Relaxed crystal structures

NaNbS6 (Cc), relaxed in r2SCAN:
{"group": "Cc", "cell": {"a": 7.541, "b": 12.806, "c": 7.237, "beta": 97.32}, "sites": [["Na", "4a", 0, 0.1687, 0], ["Nb", "4a", 0.0084, 0.4862, 0.253], ["S", "4a", 0.1031, 0.3618, 0.5172], ["S", "4a", 0.1598, 0.3908, 0.0106], ["S", "4a", 0.2573, 0.0268, 0.4693], ["S", "4a", 0.3114, 0.1402, 0.2831], ["S", "4a", 0.3347, 0.4707, 0.2002], ["S", "4a", 0.4005, 0.1941, 0.8262]]}

NaAlS2 (Pna21), relaxed in r2SCAN:
{"group": "Pna2_1", "cell": {"a": 6.476, "b": 8.947, "c": 6.312}, "sites": [["Na", "4a", 0.0584, 0.6206, 0], ["Al", "4a", 0.0629, 0.1259, 0.0281], ["S", "4a", 0.032, 0.0927, 0.3814], ["S", "4a", 0.102, 0.6615, 0.4381]]}
